Relaxed structures: P4/mmm MnPd(110) on R-3m As(0001)

5 cells of MnPd(110) on 6 of As(0001), with [001] along [1-210]; the film is strained by +4.6% and −2.6% in the plane and −1.1% along its normal. The learned potential PET-MAD placed the film on the substrate, for up to three pairs of terminations. DFT then relaxed up to 6 Å on each side of the interface, with the rest of the substrate held and the rest of the film rigid, and the same atoms of each slab alone.

The interface (48 As, 30 Mn and 30 Pd atoms), relaxed in r2SCAN+rVV10:
108
Lattice="3.7654 0 0 0 19.5653 0 0 0 38.4" pbc="T T F"
As 0.005 0.003 7.174
As 1.887 3.264 7.174
As 0.005 6.525 7.174
As 1.887 9.786 7.174
As 0.005 13.047 7.174
As 1.887 16.308 7.174
As 1.887 1.09 8.468
As 0.004 4.351 8.468
As 1.887 7.612 8.468
As 0.004 10.873 8.468
As 1.887 14.134 8.468
As 0.004 17.395 8.468
As 0.001 2.174 10.766
As 1.883 5.435 10.766
As 0.001 8.696 10.766
As 1.883 11.957 10.766
As 0.001 15.218 10.766
As 1.883 18.479 10.766
As 0 0 12.046
As 1.883 3.261 12.046
As 0 6.522 12.046
As 1.883 9.783 12.046
As 0 13.043 12.046
As 1.883 16.304 12.046
As 1.883 1.087 14.338
As 0 4.348 14.338
As 1.883 7.609 14.338
As 0 10.87 14.338
As 1.883 14.131 14.338
As 0 17.391 14.338
As 3.759 2.181 15.591
As 1.88 5.448 15.648
As 0.001 8.701 15.64
As 1.882 11.969 15.642
As 3.761 15.219 15.637
As 1.876 18.486 15.616
As 3.716 0.12 17.575
As 1.823 3.196 17.604
As 1.8 16.635 17.787
As 3.643 6.262 18.041
As 1.836 1.131 18.859
As 3.705 4.011 19.066
As 3.574 13.287 19.099
As 3.68 17.748 19.082
As 3.572 9.315 19.271
As 1.691 10.962 19.286
As 1.691 14.85 19.521
As 1.749 6.714 19.707
Mn 1.685 0.879 21.398
Pd 3.576 2.876 21.372
Mn 1.684 4.802 21.44
Mn 1.669 8.675 21.407
Mn 1.656 12.532 21.426
Pd 3.536 14.504 21.444
Pd 3.564 18.461 21.424
Pd 3.541 10.584 21.462
Mn 1.669 16.557 21.488
Pd 3.57 6.757 21.63
Pd 3.559 0.889 23.362
Mn 1.678 2.829 23.367
Mn 1.663 10.631 23.433
Pd 3.543 12.58 23.422
Mn 1.66 14.555 23.419
Pd 3.548 16.496 23.431
Mn 1.674 18.497 23.399
Pd 3.558 4.758 23.458
Mn 1.675 6.733 23.491
Pd 3.551 8.712 23.487
Mn 1.67 0.871 25.387
Pd 3.554 2.803 25.406
Mn 1.67 4.761 25.419
Pd 3.552 6.73 25.44
Mn 1.667 8.694 25.435
Pd 3.548 10.663 25.429
Mn 1.664 12.607 25.414
Pd 3.546 14.554 25.413
Mn 1.666 16.529 25.407
Pd 3.552 18.488 25.389
Pd 3.55 0.866 27.399
Mn 1.667 2.823 27.399
Pd 3.55 4.779 27.399
Mn 1.667 6.736 27.399
Pd 3.55 8.692 27.399
Mn 1.667 10.649 27.399
Pd 3.55 12.605 27.399
Mn 1.667 14.562 27.399
Pd 3.55 16.518 27.399
Mn 1.667 18.475 27.399
Mn 1.667 0.866 29.386
Pd 3.55 2.823 29.386
Mn 1.667 4.779 29.386
Pd 3.55 6.736 29.386
Mn 1.667 8.692 29.386
Pd 3.55 10.649 29.386
Mn 1.667 12.605 29.386
Pd 3.55 14.562 29.386
Mn 1.667 16.518 29.386
Pd 3.55 18.475 29.386
Pd 3.55 0.866 31.374
Mn 1.667 2.823 31.374
Pd 3.55 4.779 31.374
Mn 1.667 6.736 31.374
Pd 3.55 8.692 31.374
Mn 1.667 10.649 31.374
Pd 3.55 12.605 31.374
Mn 1.667 14.562 31.374
Pd 3.55 16.518 31.374
Mn 1.667 18.475 31.374

The strained slab of P4/mmm MnPd(110) alone (30 Mn and 30 Pd atoms), relaxed in r2SCAN+rVV10:
60
Lattice="3.7654 0 0 0 19.5653 0 0 0 23.04" pbc="T T F"
Mn 1.63 0.919 6.545
Mn 1.63 4.832 6.545
Mn 1.63 8.745 6.545
Mn 1.63 12.659 6.545
Mn 1.63 16.572 6.545
Pd 3.513 2.876 6.621
Pd 3.513 6.789 6.621
Pd 3.513 10.702 6.621
Pd 3.513 14.615 6.621
Pd 3.513 18.528 6.621
Mn 1.63 2.876 8.521
Mn 1.63 6.789 8.521
Mn 1.63 10.702 8.521
Mn 1.63 14.615 8.521
Mn 1.63 18.528 8.521
Pd 3.513 0.919 8.553
Pd 3.513 4.832 8.553
Pd 3.513 8.745 8.553
Pd 3.513 12.658 8.553
Pd 3.513 16.572 8.553
Mn 1.63 0.919 10.526
Pd 3.513 2.876 10.524
Mn 1.63 4.832 10.526
Pd 3.513 6.789 10.524
Mn 1.63 8.745 10.526
Pd 3.513 10.702 10.524
Mn 1.63 12.658 10.526
Pd 3.513 14.615 10.524
Mn 1.63 16.572 10.526
Pd 3.513 18.528 10.524
Pd 3.513 0.919 12.514
Mn 1.63 2.876 12.514
Pd 3.513 4.832 12.514
Mn 1.63 6.789 12.514
Pd 3.513 8.745 12.514
Mn 1.63 10.702 12.514
Pd 3.513 12.658 12.514
Mn 1.63 14.615 12.514
Pd 3.513 16.572 12.514
Mn 1.63 18.528 12.514
Mn 1.63 0.919 14.501
Pd 3.513 2.876 14.501
Mn 1.63 4.832 14.501
Pd 3.513 6.789 14.501
Mn 1.63 8.745 14.501
Pd 3.513 10.702 14.501
Mn 1.63 12.658 14.501
Pd 3.513 14.615 14.501
Mn 1.63 16.572 14.501
Pd 3.513 18.528 14.501
Pd 3.513 0.919 16.489
Mn 1.63 2.876 16.489
Pd 3.513 4.832 16.489
Mn 1.63 6.789 16.489
Pd 3.513 8.745 16.489
Mn 1.63 10.702 16.489
Pd 3.513 12.658 16.489
Mn 1.63 14.615 16.489
Pd 3.513 16.572 16.489
Mn 1.63 18.528 16.489
